Relaxed point defects in RbScS2 (R-3m)

Each is one defect in a periodic cell, named by the atoms that it adds and removes. Nearby atoms may have rearranged, and its site needn't be the most stable one. Unless it was free, the lattice is the bulk crystal's, which may come from another functional.

One S vacancy (Rb12S23Sc12, charge +2), loosely relaxed in r2SCAN+rVV10:
47
Lattice="-7.6604 2.2114 -7.5492 -1.9151 -7.7397 -7.5492 -9.5754 1.1057 7.5492" pbc="T T T"
Rb -9.571 -5.523 -15.083
S -11.414 -4.464 -12.598
Sc -9.564 -3.061 -11.476
S -5.796 -5.557 -9.938
S -11.434 -2.22 -9.939
S -7.715 -2.236 -9.938
Rb -3.855 -4.459 -7.552
Rb -15.332 -4.398 -7.564
Rb -5.79 -1.107 -7.554
Rb -11.498 -4.405 -7.512
Rb -7.661 -4.42 -7.505
Rb -9.538 -1.065 -7.539
S -7.645 -6.642 -5.162
S -13.424 -3.327 -5.157
S -9.576 -3.296 -5.163
S -5.731 -3.306 -5.152
S -11.585 -0.052 -5.224
S -17.3 -3.35 -5.074
S -7.659 0.088 -5.05
Sc -9.814 0.969 -3.922
Sc -5.521 0.993 -3.925
Sc -13.351 -5.528 -3.759
Sc -9.551 -5.512 -3.783
Sc -5.74 -5.527 -3.773
Sc -11.533 -2.258 -3.757
Sc -15.336 -2.216 -3.761
Sc -7.66 -2.202 -3.771
Sc -13.469 1.096 -3.755
Sc -3.831 -2.208 -3.744
S -11.485 -4.424 -2.375
S -7.649 -4.414 -2.395
S -13.434 -1.121 -2.376
S -9.576 -1.064 -2.398
S -1.903 -1.095 -2.388
S -5.726 -1.047 -2.391
S -15.321 2.222 -2.374
S -11.455 2.194 -2.399
Rb -11.48 0.008 -0.061
Rb -9.561 -3.338 -0.014
Rb -5.777 -3.332 -0.037
Rb -7.652 -0.009 0.035
Rb -3.778 0.017 0.01
S -11.488 -2.121 2.321
S -13.329 1.067 2.322
S -7.68 -2.218 2.392
S -9.56 1.117 2.378
Sc -9.55 -1.056 3.791

One Sc vacancy (Rb12S24Sc11, charge -3), relaxed in r2SCAN+rVV10:
47
Lattice="-7.6604 2.2114 -7.5492 -1.9151 -7.7397 -7.5492 -9.5754 1.1057 7.5492" pbc="T T T"
Sc -9.577 -3.316 -11.327
S -9.577 -5.534 -9.918
S -5.78 -5.527 -9.945
S -11.448 -2.213 -9.925
S -7.671 -2.248 -9.945
Rb -15.356 -4.417 -7.62
Rb -9.54 -1.031 -7.56
Rb -7.713 -4.457 -7.479
Rb -11.45 -4.437 -7.486
Rb -3.914 -4.418 -7.547
Rb -5.779 -1.19 -7.547
Rb -13.299 -1.049 -7.526
S -7.521 -6.702 -5.215
S -3.792 -6.642 -5.162
S -17.233 -3.32 -5.188
S -13.422 -3.314 -5.213
S -5.747 -3.325 -5.151
S -9.561 -3.172 -5.215
S -7.646 0.031 -5.163
S -11.469 0.006 -5.13
Sc -13.311 -5.524 -3.808
Sc -5.836 -5.544 -3.751
Sc -11.445 -2.29 -3.777
Sc -7.714 -2.292 -3.753
Sc -15.321 -2.217 -3.779
Sc -3.829 -2.216 -3.777
Sc -9.572 1.102 -3.78
Sc -5.742 1.097 -3.778
Sc -13.446 1.175 -3.78
S -13.424 -1.121 -2.427
S -5.722 -1.074 -2.377
S -1.91 -1.106 -2.406
S -11.628 -4.363 -2.342
S -7.514 -4.343 -2.301
S -9.569 -1.089 -2.344
S -15.332 2.056 -2.342
S -11.47 2.199 -2.344
Rb -11.436 -6.606 -0.079
Rb -9.584 -3.36 -0.073
Rb -11.593 -0.065 -0.03
Rb -3.744 -0.014 -0.01
Rb -7.646 0.033 0.065
S -7.664 -2.236 2.336
S -9.716 1.019 2.292
S -11.512 -2.252 2.37
S -13.447 1.097 2.37
Sc -9.519 -1.032 3.744

One interstitial S atom (Rb12S25Sc12, charge -2), loosely relaxed in r2SCAN+rVV10:
49
Lattice="-7.6604 2.2114 -7.5492 -1.9151 -7.7397 -7.5492 -9.5754 1.1057 7.5492" pbc="T T T"
Sc -9.594 -3.389 -11.213
S -5.762 -5.537 -9.903
S -11.488 -2.186 -9.905
S -7.672 -2.222 -9.901
S -9.684 -5.593 -9.809
Rb -3.886 -4.475 -7.577
Rb -5.813 -1.124 -7.573
Rb -19.086 -4.382 -7.487
Rb -15.326 -4.387 -7.525
Rb -11.531 -4.36 -7.525
Rb -7.704 -4.449 -7.516
Rb -13.363 -1.081 -7.517
Rb -9.584 -1.127 -7.525
S -13.418 -3.336 -5.162
S -5.73 -3.31 -5.195
S -3.851 -6.705 -5.144
S -7.579 -6.616 -5.13
S -17.255 -3.329 -5.094
S -9.519 -3.255 -5.131
S -11.516 -0.015 -5.141
S -7.732 0.019 -5.144
Sc -13.374 -5.633 -3.857
Sc -3.698 -2.143 -3.929
Sc -5.692 -5.491 -3.767
Sc -15.389 -2.252 -3.753
Sc -11.487 -2.254 -3.788
Sc -7.601 -2.182 -3.767
Sc -13.439 1.13 -3.789
Sc -9.585 1.103 -3.769
Sc -5.816 1.123 -3.668
Sc -9.468 -5.465 -3.646
S -9.546 -1.152 -2.397
S -13.47 -1.142 -2.442
S -5.72 -1.117 -2.358
S -11.517 2.264 -2.397
S -11.476 -4.399 -2.344
S -7.546 -4.354 -2.322
S -15.291 2.214 -2.343
S -1.881 -1.086 -2.176
Rb -11.55 -0.023 -0.428
Rb -9.55 -3.336 0.024
Rb -7.628 -0.069 0.024
Rb -3.854 0.002 0.023
S -11.554 -2.666 2.351
S -7.683 -2.214 2.39
S -11.414 0.034 2.378
S -13.818 1.278 2.355
S -9.114 1.374 2.372
Sc -9.645 -1.025 3.701

One interstitial Rb atom (Rb13S24Sc12, charge +1), relaxed in r2SCAN+rVV10:
49
Lattice="-7.6604 2.2114 -7.5492 -1.9151 -7.7397 -7.5492 -9.5754 1.1057 7.5492" pbc="T T T"
Sc -9.591 -3.355 -11.295
S -5.799 -5.543 -9.954
S -9.615 -5.55 -9.875
S -7.698 -2.25 -9.95
S -11.503 -2.206 -9.912
Rb -3.881 -5.052 -7.67
Rb -6.304 -0.837 -7.662
Rb -19.096 -4.392 -7.509
Rb -15.322 -4.42 -7.533
Rb -7.657 -4.422 -7.545
Rb -11.452 -4.313 -7.512
Rb -13.451 -1.131 -7.52
Rb -9.674 -1.11 -7.514
S -7.639 -6.615 -5.167
S -17.261 -3.331 -5.153
S -13.41 -3.333 -5.16
S -9.549 -3.308 -5.167
S -3.839 -6.69 -5.107
S -5.757 -3.323 -5.149
S -11.511 -0.011 -5.148
S -7.715 0.021 -5.107
Sc -13.391 -5.513 -3.769
Sc -9.524 -5.499 -3.763
Sc -5.755 -5.521 -3.764
Sc -15.344 -2.226 -3.784
Sc -11.486 -2.221 -3.782
Sc -7.661 -2.223 -3.765
Sc -13.412 1.117 -3.78
Sc -9.602 1.091 -3.751
Sc -5.787 1.109 -3.746
Sc -3.818 -2.204 -3.639
S -13.421 -1.114 -2.45
S -11.451 -4.417 -2.395
S -7.646 -4.413 -2.362
S -9.554 -1.153 -2.394
S -5.748 -1.12 -2.364
S -15.296 2.243 -2.393
S -11.522 2.257 -2.395
S -1.886 -1.086 -2.322
Rb -10.859 0.37 -0.126
Rb -9.576 -3.319 0.017
Rb -3.886 -0.086 0.035
Rb -7.548 -0.024 0.036
Rb -13.328 -1.073 0.508
S -11.448 -2.239 2.449
S -7.678 -2.208 2.392
S -13.409 1.153 2.443
S -9.519 1.138 2.46
Sc -9.556 -1.099 3.785

One interstitial Sc atom (Rb12S24Sc13, charge +3), loosely relaxed in r2SCAN+rVV10:
49
Lattice="-7.6604 2.2114 -7.5492 -1.9151 -7.7397 -7.5492 -9.5754 1.1057 7.5492" pbc="T T T"
Sc -9.599 -3.435 -11.299
S -9.614 -5.55 -9.902
S -5.795 -5.501 -9.895
S -11.508 -2.276 -9.901
S -7.662 -2.273 -9.89
Rb -9.569 -1.083 -7.556
Rb -7.706 -4.454 -7.518
Rb -15.283 -4.367 -7.539
Rb -11.508 -4.41 -7.538
Rb -3.871 -4.402 -7.535
Rb -5.747 -1.151 -7.535
Rb -13.41 -1.107 -7.528
S -7.669 -6.639 -5.165
S -3.823 -6.632 -5.175
S -9.583 -3.321 -5.167
S -5.796 -3.345 -5.166
S -11.474 0.01 -5.194
S -7.654 0.005 -5.177
S -17.258 -3.331 -5.145
S -13.401 -3.279 -5.147
Sc -5.768 -5.584 -3.797
Sc -15.336 -2.221 -3.769
Sc -7.723 -2.202 -3.798
Sc -11.451 -2.147 -3.797
Sc -13.333 1.107 -3.798
Sc -9.574 1.105 -3.821
Sc -9.456 -5.458 -3.724
Sc -5.859 1.146 -3.749
Sc -13.374 -5.147 -3.56
Sc -4.171 -2.405 -3.596
S -1.915 -1.109 -2.557
S -7.628 -4.403 -2.381
S -13.421 -1.115 -2.425
S -9.554 -1.101 -2.414
S -11.476 2.229 -2.415
S -11.425 -4.357 -2.326
S -5.813 -1.087 -2.35
S -15.233 2.236 -2.326
Rb -11.494 -0.003 -0.348
Rb -9.505 -3.317 0.01
Rb -7.664 -0.023 0.015
Rb -3.808 -0.006 -0.007
Rb -0.018 -0.008 -0.003
S -11.491 -2.32 2.364
S -7.627 -2.226 2.404
S -13.5 1.151 2.369
S -9.48 1.17 2.385
Sc -11.484 -0.001 2.593
Sc -9.231 -1.277 3.997

Sc in place of one Rb atom (Rb11S24Sc13, charge +2), loosely relaxed in r2SCAN+rVV10:
48
Lattice="-7.6604 2.2114 -7.5492 -1.9151 -7.7397 -7.5492 -9.5754 1.1057 7.5492" pbc="T T T"
Sc -9.574 -3.342 -11.382
S -9.572 -5.527 -9.974
S -11.489 -2.234 -9.952
S -5.77 -5.518 -9.947
S -7.665 -2.235 -9.948
Rb -15.227 -4.419 -7.501
Rb -11.481 -4.449 -7.544
Rb -7.688 -4.437 -7.542
Rb -3.87 -4.363 -7.507
Rb -9.604 -1.199 -7.518
Rb -5.714 -1.168 -7.508
S -3.781 -6.659 -5.286
S -17.275 -3.341 -5.282
S -7.656 0.051 -5.285
S -5.764 -3.329 -5.151
S -11.505 -0.011 -5.164
S -7.701 -6.664 -5.101
S -13.355 -3.327 -5.095
S -9.621 -3.339 -5.1
Sc -5.728 -5.554 -3.784
Sc -13.466 -5.5 -3.786
Sc -9.518 -5.496 -3.776
Sc -3.935 -2.273 -3.773
Sc -15.348 -2.226 -3.782
Sc -7.673 -2.187 -3.782
Sc -11.482 -2.122 -3.754
Sc -13.322 1.066 -3.755
Sc -9.522 1.134 -3.843
Sc -5.766 1.118 -3.833
S -7.655 -4.421 -2.387
S -13.4 -1.103 -2.373
S -9.562 -1.081 -2.406
S -5.764 -1.094 -2.403
S -11.463 2.21 -2.408
S -11.487 -4.563 -2.152
S -15.441 2.286 -2.155
S -1.785 -1.03 -2.14
Rb -5.765 -3.329 0.001
Rb -9.528 -3.236 0.048
Rb -11.461 0.017 0.01
Rb -7.675 0.021 0.005
Rb -3.926 0.024 0.031
S -11.503 -2.153 2.44
S -13.361 1.065 2.441
S -7.644 -2.163 2.454
S -9.576 1.106 2.479
Sc -9.582 -1.169 3.762
Sc -9.573 1.107 6.67
